Relaxed structures from a DFT study of these cases:
- an O dangling bond (backed by two Hf) with added H near the interface of amorphous HfO2 on monolayer WSe2
- an O dangling bond (backed by two Hf) near the interface of amorphous HfO2 on monolayer WSe2

They can include metastable forms and reference structures, such as a clean host or a free molecule. Learned potentials proposed many of the starting structures, and made any amorphous part.

A periodic cell (H9Hf50O104Se32W16, charge +1), relaxed in r2SCAN+rVV10:
211
Lattice="13.1978 0 0 0 11.4296 0 0 0 20.1295" pbc="T T T"
Se 6.946 3.526 1.534
Se 10.3 3.523 1.549
Se 8.617 6.418 1.527
Se 1.987 0.665 1.634
Se 5.284 0.699 1.607
Se 8.636 0.674 1.552
Se 11.93 0.679 1.601
Se 0.36 3.526 1.592
Se 3.618 3.502 1.616
Se 1.991 6.399 1.609
Se 5.252 6.391 1.565
Se 11.931 6.391 1.567
Se 0.36 9.253 1.6
Se 3.611 9.289 1.623
Se 6.971 9.278 1.569
Se 10.286 9.265 1.574
W 8.626 2.59 3.195
W 6.96 5.447 3.178
W 10.266 5.439 3.2
W 5.296 8.321 3.213
W 8.621 8.314 3.214
W 11.908 8.287 3.25
W 6.979 11.18 3.23
W 10.268 11.162 3.249
W 1.984 2.568 3.291
W 5.31 2.607 3.253
W 11.907 2.583 3.26
W 0.34 5.433 3.257
W 3.629 5.424 3.25
W 1.999 8.303 3.281
W 0.351 11.143 3.296
W 3.65 11.165 3.297
Se 7.005 3.565 4.849
Se 5.315 6.4 4.838
Se 8.604 6.391 4.846
Se 5.351 0.711 4.934
Se 8.618 0.707 4.898
Se 11.893 0.685 4.941
Se 0.33 3.545 4.943
Se 3.641 3.532 4.928
Se 10.239 3.556 4.884
Se 1.982 6.383 4.918
Se 11.879 6.382 4.915
Se 0.341 9.229 4.948
Se 3.674 9.24 4.938
Se 10.253 9.249 4.911
Se 6.963 9.258 4.879
Se 1.999 0.667 4.968
H 2.869 5.734 7.133
H 5.875 6.665 7.056
O 5.47 3.429 7.252
H 8.523 7.019 7.323
H 0.428 0.359 7.499
O 1.012 2.077 7.735
O 11.011 2.571 7.725
O 3.572 6.095 7.691
O 0.188 10.862 7.674
O 6.179 6.302 7.903
O 8.442 7.702 8.005
Hf 5.985 1.731 8.088
O 2.864 9.387 8.186
O 4.077 0.955 8.284
O 13.154 5.025 8.509
O 1.087 7.664 8.527
O 7.988 1.406 8.564
Hf 12.748 3.142 8.569
Hf 5.013 4.705 8.707
O 11.98 8.642 8.903
O 6.093 11.12 8.913
O 10.733 6.381 9.05
Hf 2.44 1.886 9.073
O 3.199 3.804 9.122
Hf 3.034 7.518 9.113
Hf 0.718 9.653 9.067
Hf 9.973 2.067 9.235
Hf 10.06 8.242 9.304
O 5.063 8.531 9.333
Hf 4.122 10.472 9.282
Hf 6.872 7.469 9.485
O 8.802 3.776 9.599
Hf 12.795 6.687 9.557
O 5.812 2.906 9.694
O 9.882 11.248 9.661
O 8.142 9.199 9.836
O 2.146 11.398 9.796
Hf 7.83 11.187 9.891
O 11.861 1.328 10.076
O 0.885 2.919 10.203
O 6.543 5.439 10.202
O 4.149 6.068 10.199
O 11.311 3.614 10.291
Hf 9.97 5.185 10.621
O 1.693 6.241 10.588
O 2.297 9.033 10.612
O 8.84 7.031 10.736
O 13.098 10.552 10.871
Hf 7.282 3.443 10.993
Hf 2.391 4.353 10.988
O 3.212 2.133 11.113
O 8.604 1.52 11.194
O 13.157 8.005 11.198
O 10.52 9.017 11.208
Hf 11.235 11.131 11.199
O 4.333 10.771 11.347
O 11.627 6.037 11.414
O 6.435 7.845 11.588
H 9.434 1.61 11.732
Hf 12.666 2.663 11.741
O 7.103 10.528 11.69
Hf 1.716 10.973 11.829
Hf 5.243 6.082 11.913
O 8.88 4.316 12.138
Hf 1.76 7.734 12.133
Hf 8.49 8.752 12.088
O 6.364 1.867 12.191
Hf 4.417 1.306 12.412
O 0.901 4.207 12.358
O 3.782 4.69 12.38
O 3.87 7.804 12.447
O 11.052 1.367 12.463
O 6.352 4.449 12.534
O 0.681 1.195 12.644
Hf 5.304 9.373 12.604
Hf 11.746 7.637 12.67
O 9.344 10.643 12.931
Hf 7.63 0.479 13.232
O 1.413 9.474 13.157
O 2.95 0.191 13.322
O 11.82 3.689 13.314
O 9.777 8.041 13.513
O 0.469 7.072 13.591
O 5.599 11.309 13.639
O 7.182 8.955 13.718
O 11.982 9.465 13.732
O 8.582 2.212 13.839
O 3.701 2.474 13.981
Hf 7.853 4.198 13.959
Hf 0.07 5.035 14.123
O 7.985 6.203 14.126
O 5.238 6.296 14.08
Hf 10.573 2.414 14.226
O 11.458 6.175 14.161
Hf 4.253 4.357 14.443
Hf 1.857 1.515 14.464
O 2.655 5.606 14.566
O 4.833 9.001 14.618
O 0.677 3.1 14.823
Hf 10.296 9.968 14.777
O 10.64 0.559 15.033
O 6.22 3.83 15.068
O 9.615 4.238 15.145
Hf 6.64 7.544 15.094
Hf 0.376 9.324 15.13
O 7.649 0.011 15.191
Hf 9.766 6.473 15.175
Hf 3.512 7.293 15.259
O 1.188 11.245 15.44
Hf 5.578 10.749 15.602
O 2.206 8.689 15.788
O 10.187 8.3 15.987
O 11.474 2.613 16.104
O 13.152 5.14 16.127
O 11.965 10.138 16.2
O 5.199 7.128 16.424
O 2.276 2.077 16.471
O 4.197 4.013 16.54
O 7.942 6.884 16.462
O 13.14 7.837 16.646
O 6.624 9.39 16.65
O 6.016 1.143 16.724
O 3.975 11.083 16.832
O 8.086 2.872 16.912
Hf 0.215 3.209 16.9
O 9.569 10.675 16.921
Hf 11.404 0.571 17.027
Hf 8.214 0.788 17.069
Hf 6.152 3.383 17.081
O 10.168 5.827 17.115
O 2.951 6.55 17.056
Hf 10.08 3.727 17.277
Hf 1.899 0.13 17.409
O 0.054 1.174 17.589
Hf 12.4 6.164 17.828
Hf 1.708 7.984 17.83
O 9.944 1.648 17.927
Hf 10.618 9 17.854
O 6.444 5.134 18.035
Hf 3.167 3.12 18.09
O 11.889 4.125 18.146
Hf 4.708 6.436 18.224
Hf 8.128 6.421 18.334
O 1.363 9.923 18.289
O 1.376 3.758 18.381
Hf 5.003 0.522 18.479
O 7.275 0.03 18.646
O 8.793 8.425 18.64
Hf 6.947 9.407 18.626
O 5.174 2.599 18.687
O 3.054 1.134 18.803
O 11.346 7.522 18.828
O 11.493 10.668 18.758
O 8.982 4.578 18.945
O 0.791 6.604 18.876
O 6.417 7.46 18.942
O 3.603 8.031 18.954
H 12.385 10.557 19.12
O 3.578 4.963 19.155
H 4.076 8.875 19.19
O 5.154 10.096 19.201
H 2.661 5.291 19.264
H 8.454 3.998 19.511

A periodic cell (H9Hf50O104Se32W16, net moment 1 μB), relaxed in r2SCAN+rVV10:
211
Lattice="13.1978 0 0 0 11.4296 0 0 0 20.1295" pbc="T T T"
Se 8.671 0.656 1.547
Se 6.986 3.506 1.533
Se 10.334 3.505 1.548
Se 8.657 6.397 1.528
Se 2.026 0.646 1.623
Se 5.325 0.678 1.602
Se 11.966 0.659 1.59
Se 0.397 3.508 1.585
Se 3.659 3.482 1.605
Se 2.028 6.383 1.599
Se 5.295 6.375 1.556
Se 11.969 6.369 1.571
Se 0.398 9.234 1.594
Se 10.324 9.245 1.567
Se 3.656 9.274 1.612
Se 7.016 9.261 1.559
W 5.348 2.588 3.248
W 8.663 2.569 3.197
W 3.667 5.407 3.238
W 6.999 5.427 3.177
W 10.305 5.418 3.204
W 5.338 8.306 3.204
W 8.66 8.296 3.212
W 11.947 8.269 3.247
W 10.306 11.143 3.243
W 7.018 11.159 3.228
W 2.023 2.55 3.281
W 11.944 2.562 3.254
W 0.382 5.415 3.254
W 2.04 8.286 3.271
W 0.389 11.127 3.286
W 3.688 11.148 3.29
Se 5.348 6.382 4.827
Se 8.641 6.372 4.846
Se 5.386 0.692 4.929
Se 8.658 0.684 4.895
Se 11.931 0.665 4.935
Se 0.371 3.525 4.935
Se 3.677 3.516 4.918
Se 7.038 3.545 4.851
Se 10.28 3.531 4.889
Se 2.024 6.367 4.909
Se 11.922 6.364 4.915
Se 0.383 9.214 4.942
Se 3.714 9.222 4.929
Se 7.001 9.239 4.876
Se 10.292 9.231 4.907
Se 2.035 0.65 4.962
H 5.811 6.682 7.047
H 2.799 5.69 7.217
O 5.468 3.435 7.26
H 8.499 7.038 7.308
H 0.371 0.383 7.534
O 3.535 6.094 7.697
O 0.137 10.884 7.707
O 0.967 2.108 7.753
O 11.029 2.461 7.843
O 6.131 6.318 7.887
O 8.408 7.724 7.984
Hf 5.983 1.722 8.087
O 2.842 9.394 8.178
O 4.039 0.971 8.266
O 13.14 5.1 8.42
O 7.992 1.347 8.453
O 1.056 7.697 8.543
Hf 12.725 3.231 8.59
Hf 5.001 4.708 8.717
O 11.95 8.656 8.91
O 6.043 11.136 8.927
O 10.696 6.406 9.018
Hf 2.408 1.898 9.071
O 3.177 3.806 9.128
Hf 3.005 7.533 9.118
Hf 0.666 9.675 9.106
Hf 10.019 8.273 9.302
O 5.018 8.528 9.34
Hf 4.089 10.489 9.272
Hf 9.96 2.002 9.372
Hf 12.752 6.713 9.549
Hf 6.844 7.472 9.474
O 8.801 3.723 9.616
O 5.814 2.893 9.7
O 9.886 11.194 9.748
O 8.114 9.186 9.849
O 2.105 11.405 9.781
Hf 7.823 11.217 9.874
O 0.841 2.929 10.219
O 6.5 5.458 10.172
O 4.087 6.044 10.213
O 11.377 3.695 10.257
O 11.702 1.338 10.395
Hf 9.941 5.191 10.574
O 1.643 6.252 10.595
O 2.263 9.047 10.615
O 8.794 7.017 10.703
O 13.075 10.586 10.928
Hf 7.293 3.335 11.014
Hf 2.366 4.369 10.996
O 8.341 1.433 11.092
O 3.187 2.111 11.109
O 13.122 8.027 11.196
O 10.491 8.955 11.22
O 4.271 10.77 11.345
O 11.575 6.069 11.397
Hf 11.181 11.06 11.412
O 6.395 7.828 11.575
O 7.058 10.484 11.68
Hf 12.65 2.638 11.823
Hf 1.73 11.007 11.821
H 10.083 2.68 11.932
Hf 5.231 6.061 11.895
O 8.841 4.384 12.109
Hf 1.718 7.747 12.127
Hf 8.442 8.726 12.066
O 6.28 1.923 12.309
Hf 4.385 1.294 12.424
O 0.883 4.248 12.377
O 3.756 4.68 12.39
O 3.82 7.804 12.442
O 6.334 4.444 12.519
O 0.812 1.273 12.636
Hf 5.271 9.363 12.592
Hf 11.695 7.643 12.664
O 11.386 1.116 12.89
O 9.367 10.66 12.877
Hf 7.622 0.515 13.114
O 1.365 9.511 13.158
O 2.962 0.16 13.367
O 11.814 3.693 13.368
O 9.733 8.025 13.497
O 0.444 7.108 13.61
O 11.893 9.533 13.645
O 5.599 11.29 13.609
O 7.136 8.922 13.698
O 8.557 2.239 13.79
Hf 7.85 4.213 13.936
O 3.694 2.477 13.99
Hf 0.061 5.052 14.144
O 7.972 6.216 14.101
O 5.214 6.304 14.061
Hf 10.544 2.373 14.25
O 11.451 6.186 14.162
Hf 4.268 4.361 14.437
Hf 1.884 1.53 14.469
O 2.655 5.596 14.595
O 4.782 8.996 14.617
O 0.714 3.136 14.847
Hf 10.221 10.051 14.79
Hf 0.331 9.416 15.041
O 6.231 3.882 15.073
O 9.609 4.255 15.134
Hf 6.631 7.525 15.087
O 7.696 11.324 15.1
Hf 9.752 6.489 15.153
Hf 3.481 7.29 15.264
O 10.151 0.666 15.355
O 1.225 11.24 15.445
Hf 5.625 10.724 15.55
O 2.036 8.591 15.782
O 10.158 8.359 15.929
O 11.926 10.348 15.994
O 11.514 2.585 16.099
O 13.161 5.19 16.168
O 7.949 6.836 16.44
O 5.182 7.095 16.407
O 2.294 2.073 16.487
O 4.218 3.982 16.534
O 6.068 1.134 16.619
O 6.672 9.331 16.581
O 12.86 8.032 16.843
O 4.013 11.061 16.806
Hf 8.317 0.776 16.909
O 8.13 2.858 16.857
Hf 0.247 3.215 16.904
Hf 6.196 3.389 17.067
O 10.216 5.837 17.087
O 2.94 6.587 17.086
Hf 11.397 0.574 17.165
O 9.613 10.591 17.196
Hf 10.097 3.721 17.251
Hf 1.95 0.145 17.414
O 0.089 1.185 17.61
Hf 1.669 8.011 17.839
Hf 10.808 8.892 17.797
Hf 12.366 6.116 17.913
O 9.966 1.694 18.003
O 6.444 5.132 18.046
Hf 3.216 3.111 18.095
O 11.901 4.091 18.169
Hf 4.733 6.479 18.234
Hf 8.161 6.424 18.324
O 1.383 9.954 18.328
Hf 5.093 0.495 18.409
O 1.421 3.764 18.38
O 7.311 0.051 18.517
Hf 7.096 9.43 18.534
O 8.87 8.355 18.602
O 5.236 2.57 18.656
O 11.762 10.525 18.698
O 3.123 1.12 18.792
O 9.006 4.566 18.916
O 0.798 6.617 18.888
O 6.457 7.495 18.902
O 3.599 8.09 18.928
H 12.709 10.398 18.902
O 11.267 7.399 18.951
O 3.626 4.97 19.146
H 4.107 8.92 19.15
H 2.703 5.284 19.238
O 5.273 10.085 19.155
H 8.484 3.971 19.471

A periodic cell (H9Hf50O104Se32W16, net moment 1 μB), relaxed in r2SCAN+rVV10:
211
Lattice="13.1978 0 0 0 11.4296 0 0 0 20.1295" pbc="T T T"
Se 5.283 0.65 1.515
Se 6.927 3.461 1.53
Se 10.283 3.462 1.543
Se 5.241 6.339 1.54
Se 8.602 6.363 1.506
Se 1.981 0.589 1.637
Se 8.608 0.608 1.554
Se 11.915 0.625 1.585
Se 3.606 3.431 1.603
Se 0.345 3.464 1.582
Se 1.976 6.334 1.591
Se 11.913 6.326 1.563
Se 0.338 9.189 1.588
Se 3.586 9.249 1.618
Se 6.957 9.234 1.557
Se 10.274 9.209 1.562
W 5.292 2.483 3.24
W 8.614 2.529 3.188
W 0.331 5.371 3.248
W 3.622 5.369 3.227
W 6.948 5.404 3.16
W 10.243 5.38 3.193
W 11.89 8.227 3.241
W 5.274 8.264 3.191
W 8.615 8.255 3.199
W 10.266 11.101 3.238
W 6.902 11.156 3.226
W 1.965 2.504 3.276
W 11.892 2.521 3.252
W 1.967 8.232 3.264
W 0.314 11.074 3.285
W 3.715 11.149 3.276
Se 6.982 3.497 4.83
Se 5.296 6.346 4.813
Se 8.584 6.338 4.839
Se 1.998 0.594 4.942
Se 8.593 0.643 4.885
Se 11.877 0.629 4.941
Se 0.32 3.482 4.933
Se 3.629 3.468 4.901
Se 10.223 3.494 4.878
Se 1.978 6.318 4.907
Se 11.863 6.319 4.904
Se 0.324 9.165 4.938
Se 3.656 9.195 4.911
Se 6.942 9.204 4.857
Se 10.236 9.191 4.902
Se 5.37 0.679 5.018
H 5.82 6.76 6.98
H 2.837 5.804 7.139
O 5.482 3.472 7.266
H 8.529 7.111 7.252
H 0.405 0.381 7.495
O 3.531 6.127 7.735
O 0.174 10.886 7.693
O 0.971 2.094 7.769
O 6.121 6.401 7.83
O 10.972 2.56 7.858
Hf 5.984 1.706 7.984
O 8.458 7.745 7.983
O 2.866 9.398 8.209
O 4.056 0.978 8.271
O 7.97 1.45 8.539
O 13.137 5.072 8.482
Hf 12.731 3.197 8.603
O 1.095 7.702 8.554
Hf 4.994 4.765 8.665
O 11.991 8.685 8.923
O 6.072 11.133 8.893
O 10.757 6.427 9.019
Hf 2.423 1.903 9.077
O 3.198 3.806 9.127
Hf 0.708 9.694 9.091
Hf 3.023 7.545 9.169
Hf 10.069 8.295 9.292
Hf 4.111 10.507 9.278
Hf 10.007 2.043 9.416
Hf 6.867 7.506 9.434
O 5.032 8.532 9.387
Hf 12.818 6.717 9.569
O 5.758 2.884 9.679
O 9.907 11.263 9.726
O 8.812 3.754 9.838
O 2.128 11.403 9.787
O 8.171 9.214 9.851
Hf 7.829 11.232 9.867
O 6.461 5.543 10.067
O 11.852 1.34 10.228
O 0.896 2.978 10.219
O 11.349 3.648 10.332
O 4.048 5.991 10.287
Hf 10.001 5.268 10.552
O 1.645 6.237 10.626
O 2.289 9.039 10.644
O 8.836 7.028 10.705
Hf 7.209 3.162 10.933
O 13.105 10.575 10.924
Hf 2.48 4.369 11.006
O 8.347 1.398 11.14
O 3.185 2.099 11.124
O 13.156 8.038 11.225
O 10.529 8.984 11.22
Hf 11.225 11.113 11.324
O 11.664 6.067 11.39
O 4.281 10.78 11.355
O 6.45 7.833 11.575
O 7.062 10.498 11.671
Hf 12.728 2.658 11.789
Hf 1.752 10.971 11.836
Hf 5.327 6.045 11.882
Hf 8.483 8.757 12.066
Hf 1.743 7.738 12.158
O 6.806 4.553 12.332
O 6.261 1.951 12.375
O 0.989 4.22 12.405
O 4.021 4.503 12.362
Hf 4.363 1.303 12.469
O 9.483 4.628 12.484
O 3.868 7.771 12.451
Hf 5.305 9.364 12.577
O 0.781 1.224 12.651
O 11.276 1.276 12.656
Hf 11.73 7.65 12.677
H 10.385 4.564 12.881
O 9.372 10.643 12.886
Hf 7.641 0.502 13.132
O 1.41 9.487 13.172
O 11.848 3.714 13.34
O 2.961 0.148 13.39
O 9.759 8.036 13.524
O 0.446 7.134 13.641
O 5.603 11.28 13.608
O 8.624 2.262 13.715
O 7.184 8.937 13.701
O 11.947 9.507 13.703
O 3.646 2.457 14.044
Hf 7.879 4.178 14.005
O 5.267 6.233 14.034
Hf 0.121 5.054 14.145
Hf 10.592 2.361 14.237
O 7.981 6.183 14.197
O 11.469 6.171 14.162
Hf 1.843 1.484 14.498
Hf 4.187 4.35 14.466
O 2.615 5.641 14.453
O 4.833 8.985 14.593
O 0.69 3.099 14.841
Hf 10.263 9.967 14.793
O 6.176 3.808 14.978
O 7.672 0.01 15.12
Hf 6.657 7.539 15.089
Hf 0.358 9.313 15.11
O 10.414 0.575 15.154
O 9.658 4.224 15.178
Hf 9.775 6.467 15.191
Hf 3.516 7.319 15.196
O 1.176 11.222 15.47
Hf 5.59 10.746 15.568
O 2.198 8.682 15.761
O 10.218 8.292 15.992
O 11.504 2.563 16.113
O 13.184 5.134 16.144
O 11.941 10.185 16.144
O 5.188 7.107 16.368
O 2.258 2.066 16.509
O 4.182 4.003 16.544
O 7.96 6.93 16.482
O 13.119 7.854 16.645
O 6.638 9.379 16.608
O 6.023 1.13 16.672
O 8.084 2.855 16.798
O 3.98 11.075 16.81
Hf 0.227 3.184 16.917
Hf 8.227 0.767 16.996
Hf 6.143 3.349 17.023
O 2.949 6.532 16.982
O 9.539 10.615 17.003
Hf 11.391 0.55 17.079
O 10.156 5.822 17.137
Hf 10.085 3.705 17.272
Hf 1.91 0.109 17.431
O 0.05 1.149 17.619
Hf 12.406 6.148 17.838
Hf 1.72 7.964 17.795
O 9.916 1.648 17.934
Hf 10.604 8.96 17.881
O 6.445 5.107 17.964
Hf 3.17 3.095 18.122
O 11.89 4.113 18.137
Hf 4.707 6.406 18.171
Hf 8.121 6.387 18.337
O 1.383 9.892 18.293
O 1.376 3.73 18.411
Hf 5.033 0.495 18.466
O 7.258 0.017 18.58
O 5.199 2.583 18.64
Hf 6.963 9.388 18.597
O 8.799 8.38 18.674
O 3.08 1.109 18.813
O 0.817 6.579 18.846
O 11.515 10.622 18.76
O 8.954 4.517 18.916
O 6.404 7.436 18.888
O 11.366 7.497 18.852
O 3.609 7.998 18.901
O 3.586 4.955 19.135
O 5.163 10.051 19.147
H 12.398 10.514 19.146
H 4.085 8.836 19.158
H 2.677 5.285 19.288
H 8.453 3.938 19.508

A periodic cell (H9Hf50O104Se32W16, net moment 1 μB), relaxed in r2SCAN+rVV10:
211
Lattice="13.1978 0 0 0 11.4296 0 0 0 20.1295" pbc="T T T"
Se 5.287 0.692 1.526
Se 6.93 3.502 1.541
Se 10.288 3.5 1.549
Se 8.605 6.404 1.515
Se 1.99 0.629 1.646
Se 8.614 0.648 1.565
Se 11.922 0.663 1.591
Se 0.353 3.502 1.589
Se 3.613 3.472 1.621
Se 1.986 6.37 1.605
Se 5.244 6.376 1.559
Se 11.92 6.366 1.566
Se 0.347 9.226 1.595
Se 10.279 9.247 1.568
Se 3.594 9.287 1.635
Se 6.96 9.271 1.572
W 8.619 2.57 3.196
W 3.63 5.407 3.247
W 6.954 5.443 3.173
W 10.248 5.42 3.196
W 5.281 8.301 3.209
W 8.623 8.294 3.208
W 11.896 8.265 3.246
W 10.274 11.138 3.244
W 6.906 11.196 3.235
W 1.971 2.543 3.287
W 5.298 2.523 3.254
W 11.899 2.56 3.258
W 0.336 5.409 3.256
W 1.972 8.27 3.275
W 0.321 11.111 3.291
W 3.724 11.188 3.289
Se 6.989 3.537 4.843
Se 5.31 6.386 4.838
Se 8.594 6.377 4.847
Se 2.004 0.63 4.949
Se 8.601 0.682 4.892
Se 11.884 0.667 4.946
Se 0.322 3.521 4.941
Se 3.632 3.503 4.916
Se 10.229 3.536 4.879
Se 1.979 6.357 4.918
Se 11.867 6.359 4.909
Se 0.328 9.202 4.944
Se 3.66 9.234 4.925
Se 6.951 9.244 4.869
Se 10.244 9.229 4.91
Se 5.377 0.714 5.027
H 2.943 5.813 7.035
H 5.914 6.64 7.044
O 5.447 3.443 7.251
H 8.52 7.058 7.3
H 0.441 0.358 7.474
O 1.024 2.082 7.738
O 11.016 2.58 7.726
O 3.583 6.108 7.701
O 0.193 10.87 7.682
O 6.201 6.295 7.907
Hf 5.999 1.72 8.023
O 8.445 7.719 8.005
O 2.864 9.396 8.195
O 4.088 0.962 8.288
O 13.155 5.026 8.524
O 1.091 7.669 8.531
O 7.998 1.409 8.559
Hf 12.755 3.141 8.564
Hf 5.022 4.701 8.708
O 11.984 8.651 8.906
O 6.1 11.126 8.907
Hf 2.453 1.894 9.071
O 3.204 3.812 9.135
O 10.736 6.389 9.05
Hf 3.041 7.522 9.106
Hf 0.726 9.659 9.065
Hf 9.973 2.073 9.228
Hf 10.063 8.251 9.301
O 5.071 8.542 9.328
Hf 4.132 10.481 9.28
Hf 6.875 7.476 9.48
O 8.806 3.782 9.596
Hf 12.797 6.693 9.558
O 5.838 2.913 9.67
O 9.884 11.253 9.659
O 8.146 9.208 9.842
O 2.155 11.407 9.801
Hf 7.83 11.199 9.888
O 11.868 1.331 10.068
O 0.89 2.919 10.204
O 6.552 5.448 10.213
O 4.161 6.09 10.197
O 11.312 3.617 10.293
Hf 9.97 5.189 10.618
O 1.699 6.245 10.592
O 2.297 9.041 10.619
O 8.845 7.039 10.734
O 13.101 10.555 10.87
Hf 7.275 3.445 10.982
Hf 2.391 4.356 10.989
O 3.218 2.14 11.117
O 8.602 1.526 11.191
O 13.159 8.007 11.2
O 10.524 9.026 11.208
Hf 11.239 11.137 11.191
O 4.343 10.774 11.347
O 11.628 6.039 11.415
O 6.438 7.854 11.589
H 9.432 1.615 11.728
Hf 12.668 2.666 11.735
O 7.105 10.535 11.693
Hf 1.717 10.971 11.829
Hf 5.25 6.089 11.912
O 8.881 4.326 12.135
Hf 1.766 7.737 12.133
Hf 8.493 8.76 12.086
O 6.365 1.869 12.192
Hf 4.42 1.305 12.41
O 0.9 4.206 12.358
O 3.784 4.7 12.376
O 11.051 1.37 12.454
O 6.348 4.448 12.535
O 3.874 7.811 12.455
O 0.681 1.196 12.641
Hf 5.311 9.378 12.611
Hf 11.749 7.639 12.671
O 9.344 10.647 12.937
Hf 7.629 0.483 13.236
O 1.413 9.474 13.159
O 2.951 0.191 13.32
O 11.817 3.692 13.308
O 9.781 8.045 13.512
O 0.472 7.064 13.583
O 5.599 11.311 13.648
O 7.188 8.958 13.72
O 11.989 9.459 13.74
O 8.588 2.214 13.835
O 3.703 2.476 13.977
Hf 7.858 4.203 13.952
Hf 0.066 5.034 14.118
O 7.988 6.208 14.129
O 5.248 6.302 14.081
Hf 10.577 2.414 14.222
O 11.459 6.177 14.161
Hf 4.264 4.358 14.436
Hf 1.858 1.517 14.462
O 2.665 5.606 14.563
O 4.842 9.004 14.625
O 0.672 3.096 14.816
Hf 10.301 9.968 14.777
O 10.671 0.556 15.017
O 6.227 3.829 15.065
O 9.616 4.239 15.143
Hf 6.648 7.552 15.106
Hf 0.382 9.324 15.137
O 7.647 0.025 15.195
Hf 9.768 6.475 15.18
Hf 3.522 7.292 15.257
O 1.19 11.249 15.437
Hf 5.58 10.752 15.617
O 2.217 8.691 15.78
O 10.184 8.303 15.99
O 11.473 2.615 16.099
O 13.155 5.137 16.121
O 11.969 10.133 16.209
O 5.203 7.127 16.427
O 2.275 2.081 16.465
O 4.2 4.013 16.532
O 7.947 6.876 16.47
O 13.156 7.826 16.628
O 6.019 1.144 16.74
O 6.632 9.391 16.656
O 3.974 11.09 16.833
O 8.088 2.872 16.909
Hf 0.217 3.207 16.896
O 9.571 10.683 16.898
Hf 11.409 0.573 17.02
Hf 8.213 0.789 17.078
Hf 6.154 3.385 17.081
O 10.183 5.826 17.11
O 2.955 6.547 17.05
Hf 10.082 3.728 17.275
Hf 1.91 0.132 17.407
O 0.056 1.175 17.584
Hf 12.404 6.163 17.82
Hf 1.713 7.98 17.825
O 9.947 1.648 17.92
Hf 10.604 9.007 17.861
O 6.442 5.134 18.035
Hf 3.168 3.126 18.088
O 11.892 4.123 18.14
Hf 4.707 6.434 18.23
O 1.369 9.92 18.268
O 1.376 3.765 18.371
Hf 8.12 6.42 18.35
Hf 5.009 0.533 18.507
O 8.788 8.425 18.638
Hf 6.938 9.408 18.649
O 7.28 0.025 18.652
O 5.171 2.615 18.681
O 3.054 1.143 18.799
O 11.361 7.534 18.811
O 11.461 10.684 18.758
O 8.984 4.577 18.938
O 0.793 6.602 18.867
O 6.413 7.457 18.94
O 3.599 8.026 18.949
O 3.579 4.961 19.153
H 4.065 8.87 19.199
O 5.139 10.087 19.176
H 12.326 10.593 19.183
H 2.667 5.29 19.289
H 8.483 4.003 19.535
